Relaxed structures: amorphous La46Hf36Si18 oxide

A learned potential made each cell by melting and quenching, and DFT then relaxed it at 0 K.

A cell of the glass, with its volume free (Hf13La16O62Si6), relaxed in r2SCAN+rVV10:
97
Lattice="11.1826 0 0 0 11.1826 0 0 0 11.1826" pbc="T T T"
O 8.833 4.796 0.212
La 3.808 8.158 0.404
O 2.436 10.234 0.519
O 4.852 1.221 0.556
La 9.451 1.604 0.589
O 7.236 0.414 0.891
O 1.643 1.784 1.07
O 10.686 6.034 1.135
O 6.71 3.076 1.197
Hf 7.588 9.479 1.162
Si 6.195 1.576 1.449
O 8.191 7.556 1.41
O 1.929 4.909 1.532
La 0.352 9.485 1.504
Si 9.67 4.782 1.57
O 10.571 3.424 1.691
O 9.292 10.251 2.006
O 4.626 6.821 2.117
O 2.107 7.796 2.182
La 3.412 0.521 2.283
Hf 1.51 3.193 2.49
La 4.878 4.576 2.512
O 4.508 9.53 2.627
Hf 0.871 6.264 2.75
O 5.74 1.387 3.002
O 3.344 2.823 3.045
O 8.967 4.993 2.97
O 7.126 9.609 3.221
O 10.529 7.545 3.31
O 8.393 1.345 3.542
La 7.884 6.987 3.745
Hf 3.516 7.503 3.736
O 0.072 10.646 3.696
Si 5.589 9.57 3.842
O 0.657 4.604 3.9
O 0.686 1.999 3.979
Hf 9.121 10.729 4.025
O 6.522 5.14 4.154
O 3.706 5.628 4.369
La 9.74 3.29 4.494
O 5.498 8.073 4.543
O 1.538 6.999 4.573
Si 0.475 0.625 4.789
Hf 6.595 1.275 4.895
O 5.333 10.738 4.911
O 3.083 9.134 4.99
O 9.16 8.957 5.19
Hf 10.859 7.693 5.315
O 1.857 0.26 5.561
O 10.267 0.802 5.601
O 9.226 6.249 5.645
O 7.763 11.014 5.668
O 7.795 2.74 5.768
O 5.132 2.202 6.045
La 2.087 5.018 6.06
Si 2.144 9.905 6.071
O 0.703 9.176 6.186
La 6.498 4.579 6.3
O 10.584 3.875 6.741
O 0.374 6.503 6.854
La 4.755 8.548 6.852
Hf 8.239 9.485 7.006
O 3.233 6.754 7.265
O 7.087 7.794 7.28
O 4.365 4.163 7.504
Hf 9.805 5.549 7.466
O 2.911 9.757 7.488
Si 4.704 2.526 7.621
La 9.303 2.148 7.938
O 8.198 4.466 7.995
O 9.752 8.494 7.971
O 6.401 9.936 8.241
O 8.845 10.993 8.319
O 6.172 2.529 8.372
O 3.785 1.541 8.504
La 1.221 7.957 8.496
O 2.016 4.576 8.601
O 0.725 10.302 8.828
Hf 3.681 5.663 9.03
O 4.865 7.482 9.226
O 10.449 5.975 9.38
Hf 6.681 8.2 9.403
Hf 10.104 9.935 9.499
La 6.173 0.562 9.666
O 11.027 2.397 9.736
O 7.65 6.537 9.839
La 1.747 0.798 9.991
O 8.111 1.988 9.996
La 6.919 4.184 10.133
O 2.39 6.746 10.175
La 0.793 4.496 10.434
O 4.767 4.869 10.492
O 8.412 9.036 10.463
O 10.879 8.328 10.676
Hf 9.325 6.97 10.866
O 5.946 9.257 11.079
O 10.722 11.076 11.056

A cell of the glass, with its volume free (Hf13La16O64Si7), relaxed in r2SCAN+rVV10:
100
Lattice="11.0983 0 0 0 11.0983 0 0 0 11.0983" pbc="T T T"
Si 9.651 0.439 0.001
O 3.574 7.244 0.029
O 3.817 1.184 0.397
Hf 6.421 4.063 0.444
O 6.858 7.76 0.431
La 11.054 3.272 1.009
O 4.379 4.523 1
Hf 5.23 6.805 1.173
O 6.706 10.854 1.243
Hf 2.756 8.732 1.295
La 8.428 8.966 1.476
O 9.358 0.273 1.6
O 2.317 3.031 1.628
O 1.196 5.79 1.626
O 2.106 10.666 1.553
O 7.379 2.833 1.707
O 6.722 5.398 2.007
O 4.664 8.64 2.089
O 9.741 4.717 2.395
Hf 2.877 4.828 2.426
Hf 7.618 0.99 2.58
O 0.07 1.901 2.75
O 4.059 6.34 2.936
La 3.522 1.081 2.975
O 1.694 8.311 2.954
Hf 8 4.208 3.218
O 9.964 8.608 3.242
La 0.329 10.518 3.326
La 10.919 6.589 3.389
O 3.983 3.349 3.625
O 5.876 0.98 3.671
O 8.059 10.582 3.897
O 8.499 2.368 3.996
La 5.939 9.541 3.956
O 1.706 4.832 4.178
O 1.801 0.928 4.612
O 7.474 7.792 4.56
O 3.745 10.197 4.625
O 6.398 4.095 4.676
La 3.119 7.988 4.795
La 0.105 2.544 4.886
Si 4.87 3.653 4.918
O 8.847 5.123 4.889
O 10.237 0.185 5.491
Si 2.463 4.844 5.648
O 4.124 5.017 5.554
O 0.763 8.995 5.585
La 9.094 9.047 5.667
La 7.246 1.33 5.769
O 10.406 6.786 5.94
O 4.906 2.46 6.045
La 6.556 6.219 6.012
O 5.219 8.21 6.02
Si 9.621 5.397 6.299
O 1.95 6.213 6.292
O 2.19 3.473 6.398
O 6.779 10.221 6.398
O 10.606 4.213 6.738
La 2.534 11.043 6.675
Si 10.349 0.625 7.088
O 9.195 1.778 7.121
Hf 0.858 7.701 7.142
O 2.729 8.672 7.181
Si 6.043 9.001 7.22
O 0.661 1.407 7.303
O 8.474 5.51 7.443
O 7.247 7.981 7.655
O 5.963 4.568 7.969
O 10.108 10.461 8.024
Hf 4.945 2.619 8.109
O 6.676 1.713 8.152
O 4.433 6.778 8.334
O 10.335 7.941 8.332
La 1.125 3.717 8.492
O 5.1 9.481 8.454
O 3.729 1.139 8.608
La 8.463 3.279 8.727
Si 4.909 5.396 8.948
O 1.707 6.976 8.949
O 3.741 4.179 9.003
O 1.6 9.988 9.029
Hf 3.312 8.331 9.143
La 8.327 6.764 9.613
Hf 10.783 9.315 9.739
O 10.561 5.164 9.752
O 1.657 2.104 10.18
La 5.615 0.061 10.319
O 5.469 2.743 10.285
O 5.693 5.714 10.34
O 8.935 10.222 10.429
O 9.431 1.923 10.527
O 7.999 4.557 10.499
Hf 2.159 0.185 10.597
O 1.847 4.607 10.606
O 3.665 9.801 10.622
Hf 0.807 6.352 10.684
Hf 3.343 3.122 10.934
O 0.115 11.096 10.917
O 9.939 7.733 11.008
O 1.213 8.443 11.058

A cell of the glass, with its volume free (Hf13La18O65Si6), relaxed in r2SCAN+rVV10:
102
Lattice="11.4509 0 0 0 11.4509 0 0 0 11.4509" pbc="T T T"
O 8.814 0.889 0.082
O 9.734 9.825 0.089
La 11.141 0.541 0.296
O 7.221 3.092 0.317
Hf 7.844 10.602 0.314
O 1.45 2.385 0.414
O 4.791 5.613 0.473
O 6.193 9.078 0.562
O 6.221 0.408 0.741
O 10.046 3.053 1.016
O 2.889 8.112 1.037
O 4.06 2.515 1.087
La 0.284 8.195 1.226
O 9.085 5.69 1.269
Hf 4.794 7.493 1.375
O 3.548 10.872 1.446
Si 2.543 2.632 1.596
O 0.711 10.375 1.935
O 6.723 6.659 2.134
La 7.9 1.842 2.283
Hf 5.375 10.835 2.3
O 2.339 4.045 2.393
Si 7.939 5.642 2.413
O 7.692 10.522 2.442
O 10.238 0.893 2.478
La 4.964 4.289 2.538
O 2.013 1.555 2.757
O 7.383 4.181 2.835
O 9.729 8.215 2.769
O 4.158 6.4 2.926
La 11.313 3.03 2.97
O 5.184 8.867 3.073
Hf 2.203 11.09 3.094
O 5.65 1.054 3.343
La 10.251 10.421 3.544
O 0.634 7.878 3.583
La 7.444 8.429 3.69
O 8.551 6.159 3.85
O 0.056 5.164 4.012
La 2.274 6.319 4.067
O 3.958 10.802 4.131
O 9.385 2.801 4.321
Hf 10.408 6.976 4.419
O 0.944 10.815 4.611
O 5.231 4.302 4.88
O 7.386 1.61 4.953
O 6.518 10.125 5.206
Hf 4.485 9.128 5.267
Hf 5.652 0.531 5.359
Si 8.95 1.676 5.399
La 7.535 4.416 5.389
O 9.567 8.59 5.5
O 9.648 0.24 5.613
O 5.663 7.464 5.636
O 0.192 2.627 5.765
O 2.801 8.193 5.784
O 9.74 5.284 6.039
O 0.3 6.893 6.038
Hf 0.196 4.542 6.058
O 2.234 5.022 6.083
O 4.183 1.562 6.282
La 0.504 9.312 6.31
O 4.416 10.481 6.712
La 4.151 3.78 6.832
O 8.881 2.336 6.947
O 7.327 6.104 7.173
Si 5.975 6.986 7.17
O 6.794 0.642 7.275
O 6.454 3.285 7.269
La 8.06 10.019 7.313
La 11.317 1.201 7.609
Si 7.403 2.085 7.736
O 1.597 10.88 7.651
Hf 3.28 0.42 7.755
La 1.987 6.743 7.752
O 4.712 6.172 7.9
O 6.209 8.363 8.019
O 2.104 2.116 8.144
O 0.283 4.868 8.076
La 9.645 6.288 8.084
O 10.246 10.552 8.276
O 0.133 7.989 8.441
O 8.748 8.342 8.883
O 7.682 2.128 9.305
O 4.234 3.766 9.487
O 3.993 0.214 9.581
Hf 10.505 9.14 9.683
O 10.81 2.145 9.779
La 1.426 3.587 9.794
O 2.411 5.824 9.879
O 7.275 10.265 9.856
Hf 4.338 5.697 10.016
Hf 6.691 8.363 10.014
O 9.295 4.865 10.163
O 4.725 7.778 10.306
La 5.472 1.98 10.623
O 0.816 9.723 10.673
Hf 8.993 2.895 10.783
O 7.615 6.759 10.755
La 3.141 9.786 10.844
O 10.314 7.173 10.874
Si 9.067 6.157 11.157

A cell of the glass, with its volume free (Hf13La16O64Si7), relaxed in r2SCAN+rVV10:
100
Lattice="11.3075 0 0 0 11.3075 0 0 0 11.3075" pbc="T T T"
O 7.571 10.998 0.175
O 4.823 4.407 0.316
Hf 6.363 5.776 0.319
La 9.955 5.762 0.564
O 10.204 0.996 0.801
O 2.228 7.275 0.765
La 3.676 0.323 0.893
O 0.962 2.497 0.863
O 5.73 1.843 0.982
O 5.029 7.045 1.144
La 6.754 8.939 1.339
O 7.824 6.694 1.464
La 0.736 9.01 1.54
La 8.079 1.8 1.643
O 7.221 4.246 1.692
Si 0.168 1.384 1.773
O 4.644 9.771 1.922
O 1.095 0.09 2.049
O 2.939 4.471 2.201
La 5.041 3.479 2.827
La 3.311 6.801 2.768
O 9.776 5.761 3.042
O 10.94 1.965 3.194
O 3.658 0.654 3.252
Hf 7.719 5.453 3.32
O 2.276 9.063 3.318
O 1.022 6.134 3.471
O 10.6 9.263 3.547
O 7.628 0.729 3.563
O 7.078 9.023 3.583
O 5.63 5.637 3.681
La 1.461 3.595 3.817
Hf 4.047 9.875 3.858
O 8.021 3.757 4.208
Si 10.909 5.932 4.212
O 3.519 3.252 4.501
O 4.434 8.04 4.59
La 0.637 11.238 4.604
O 5.715 2.099 4.84
Si 6.696 0.757 4.858
O 7.58 6.825 4.956
Si 7.47 8.487 5.025
Si 10.35 8.731 5.047
O 5.541 10.919 5.033
O 11.024 4.567 5.082
Hf 3.609 1.359 5.156
O 10.497 7.132 5.207
O 1.691 1.763 5.444
Hf 5.449 6.552 5.579
O 8.854 9.147 5.612
O 3.005 10.567 5.583
La 9.479 2.86 5.777
O 10.281 0.745 6.039
O 0.092 9.428 6.07
O 5.362 4.461 6.151
O 7.362 1.019 6.342
O 3.481 6.294 6.264
O 6.426 8.565 6.285
La 2.186 8.256 6.625
Hf 6.038 2.802 6.859
O 4.341 1.437 7.101
O 7.749 3.562 7.456
O 2.518 3.902 7.548
La 5.093 10.4 7.463
O 5.81 6.374 7.638
O 0.726 6.618 7.688
O 10.357 4.046 7.754
Hf 4.164 5.231 7.844
La 9.467 10.957 7.789
O 3.878 8.714 8.119
Hf 0.783 4.713 8.256
La 7.569 7.622 8.455
O 9.68 8.655 8.452
Hf 2.963 2.132 8.56
O 4.884 3.381 8.572
O 2.49 0.137 8.666
O 7.223 10.174 8.839
O 1.186 8.988 8.935
O 9.412 1.854 9.023
Hf 8.808 3.961 9.117
Hf 11.024 7.516 9.267
O 1.133 2.807 9.365
O 9.224 6.015 9.443
O 6.381 1.234 9.549
O 3.394 5.897 9.544
Si 1.483 10.485 9.541
O 0.071 11.305 9.651
O 0.5 5.507 10.091
Si 6.647 11.029 10.143
O 7.052 4.269 10.205
Hf 10.882 1.912 10.34
O 6.46 7.398 10.4
O 3.576 2.215 10.463
Hf 5.567 2.862 10.517
La 3.828 8.089 10.467
O 5.185 10.346 10.489
O 9.753 3.558 10.954
O 2.173 10.152 10.993
O 10.683 7.831 11.244
La 2.425 4.534 11.305

A cell of the glass, with its volume free (Hf13La16O62Si6), relaxed in r2SCAN+rVV10:
97
Lattice="11.2714 0 0 0 11.2714 0 0 0 11.2714" pbc="T T T"
O 2.742 9.905 0.029
O 2.988 4.304 0.239
Hf 5.012 4.123 0.302
La 8.941 3.844 0.48
Hf 1.04 9.027 0.597
O 0.883 5.558 0.68
O 5.304 2.282 0.893
Hf 2.857 0.439 0.977
O 7.933 1.659 1.066
Hf 1.253 3.551 1.12
O 8.097 7.596 1.067
La 9.884 0.239 1.464
O 2.341 7.474 1.499
O 1.122 10.799 1.754
O 5.186 8.947 1.871
O 10.683 2.986 1.956
La 6.086 6.752 2.012
O 2.262 2.082 2.196
O 5.307 4.556 2.231
O 10.176 5.938 2.242
O 0.039 8.295 2.343
O 4.145 0.048 2.427
O 8.839 9.853 2.621
Hf 0.959 6.448 2.657
Hf 9.231 7.848 2.711
O 8.273 3.963 2.78
La 6.376 2.59 3.046
O 1.225 4.477 3.045
Si 4.657 9.918 3.059
Hf 10.099 4.397 3.533
O 7.763 6.901 3.684
O 3.366 9.13 3.77
O 10.776 0.673 3.881
Hf 1.458 1.875 4.015
O 4.825 6.829 4.149
O 5.76 10.221 4.159
La 0.799 9.806 4.253
O 2.13 6.994 4.45
O 7.812 1.29 4.525
O 10.881 5.969 4.689
Si 3.598 7.741 4.652
O 9.761 8.562 4.726
O 1.984 0.313 4.941
O 11.261 3.054 4.854
La 7.788 9.997 4.95
Hf 9.622 1.737 5.134
O 2.829 2.989 5.053
O 5.518 3.419 5.4
O 8.939 3.818 5.364
La 6.633 5.911 5.426
La 1.261 4.885 5.864
Si 4.085 3.044 6.079
O 6.927 8.045 6.091
O 3.876 8.224 6.195
O 0.438 9.172 6.446
Hf 10.255 7.671 6.458
O 9.347 0.753 6.756
O 8.846 6.075 6.814
Si 9.164 4.461 6.886
O 4.347 1.767 7.037
O 3.486 4.27 7.065
O 6.526 10.58 7.083
La 6.814 1.643 7.187
O 0.536 6.639 7.309
Hf 5.671 8.832 7.404
O 10.638 4.192 7.463
O 5.2 6.158 7.587
O 7.891 3.881 7.719
La 2.145 8.352 7.928
O 9.597 8.65 8.076
Si 4.113 5.17 8.299
La 10.662 10.829 8.357
O 0.939 1.759 8.499
O 4.135 9.588 8.577
La 3.132 0.582 8.738
O 1.481 10.353 8.736
O 2.845 5.937 8.988
La 7.043 5.668 9.131
O 6.523 8.11 9.116
O 6.904 1.777 9.402
O 4.918 4.267 9.38
La 11.217 5.667 9.389
Si 0.406 2.007 9.988
O 9.173 5.99 10.062
O 1.334 7.659 10.255
La 8.608 8.582 10.345
O 10.391 1.1 10.353
O 0.063 3.529 10.531
O 4.464 0.365 10.739
La 4.98 9.174 10.784
O 7.078 10.339 10.939
O 1.714 1.714 10.991
Hf 6.477 0.958 11.059
Hf 2.679 6.315 11.129
O 10.559 9.657 11.097
O 4.666 6.54 11.246
O 6.91 4.744 11.255

A cell of the glass, with its volume free (Hf12La16O62Si7), relaxed in r2SCAN+rVV10:
97
Lattice="11.1643 0 0 0 11.1643 0 0 0 11.1643" pbc="T T T"
O 10.414 6.205 0.122
Hf 10.554 8.348 0.298
O 3.294 0.269 0.497
O 2.956 6.134 0.51
La 7.616 6.725 0.527
O 5.394 7.539 0.479
O 5.795 4.853 0.586
O 7.14 10.037 0.609
O 10.573 10.3 1.033
La 4.877 9.666 1.112
Hf 8.735 0.162 1.19
O 8.933 4.384 1.397
Hf 5.838 2.998 1.573
O 0.926 7.816 1.583
O 7.495 1.71 1.65
Hf 4.791 6.025 1.846
Si 2.147 6.797 1.79
O 10.056 1.554 1.917
O 9.142 7.847 1.865
Si 3.218 0.818 2.065
O 1.973 1.805 2.343
O 4.696 1.441 2.387
O 3.42 7.527 2.597
O 1.617 5.547 2.696
La 10.402 5.864 2.782
O 6.55 6.426 2.771
Hf 8.927 2.941 2.925
O 2.927 10.62 2.943
O 4.715 4.381 3.005
O 8.442 10.572 2.969
La 0.307 0.172 3.133
O 6.82 3.05 3.445
O 5.653 9.647 3.424
O 10.779 3.606 3.587
La 7.819 8.411 3.713
La 1.924 3.55 4.004
La 6.718 0.683 4.084
O 8.482 4.771 4.21
Hf 6.459 4.838 4.372
O 9.957 7.399 4.537
La 3.742 8.99 4.648
O 8.877 1.761 4.687
O 0.149 9.7 4.804
O 5.718 6.638 5.17
O 0.658 1.308 5.355
Si 11.048 8.214 5.37
O 8.026 10.21 5.365
O 3.343 2.127 5.501
O 1.439 7.517 5.491
O 0.448 5.127 5.776
O 2.999 5.168 5.76
O 5.752 3.941 6.031
La 9.859 3.634 6.064
Si 1.697 6.013 6.275
La 9.956 0.077 6.397
O 7.199 8.124 6.532
O 2.957 10.255 6.475
O 5.761 10.457 6.562
Si 5.81 7.175 6.683
Si 7.208 9.765 6.675
Hf 2.096 0.994 6.754
Hf 3.922 3.571 6.834
O 4.469 8.068 6.945
O 10.504 8.388 6.907
O 8.311 4.874 7.058
O 1.998 2.877 7.577
O 9.228 1.854 7.821
O 1.803 6.419 7.844
O 0.556 0.09 7.916
O 6.118 6.202 7.917
O 8.152 10.247 7.886
La 1.443 8.86 8.036
O 4.902 2.247 8.08
La 9.024 6.727 8.074
Hf 4.5 9.96 8.202
La 6.66 3.908 8.486
O 3.922 4.646 8.63
O 3.023 0.218 8.706
O 10.555 4.928 8.839
O 6.086 8.679 8.979
Si 9.253 1.818 9.439
La 1.652 4.287 9.373
O 3.372 8.781 9.391
La 4.395 6.782 9.527
O 5.519 11.017 9.669
Hf 4.196 1.537 9.826
O 8.065 5.478 9.844
Hf 7.411 9.907 9.771
O 8.214 2.929 9.987
O 0.51 9.159 10.036
O 8.898 0.374 10.147
O 10.658 2.422 10.095
O 8.795 8.395 10.188
La 1.005 0.457 10.318
O 2.43 2.38 10.349
Hf 9.612 4.423 10.544
O 5.545 2.407 10.907
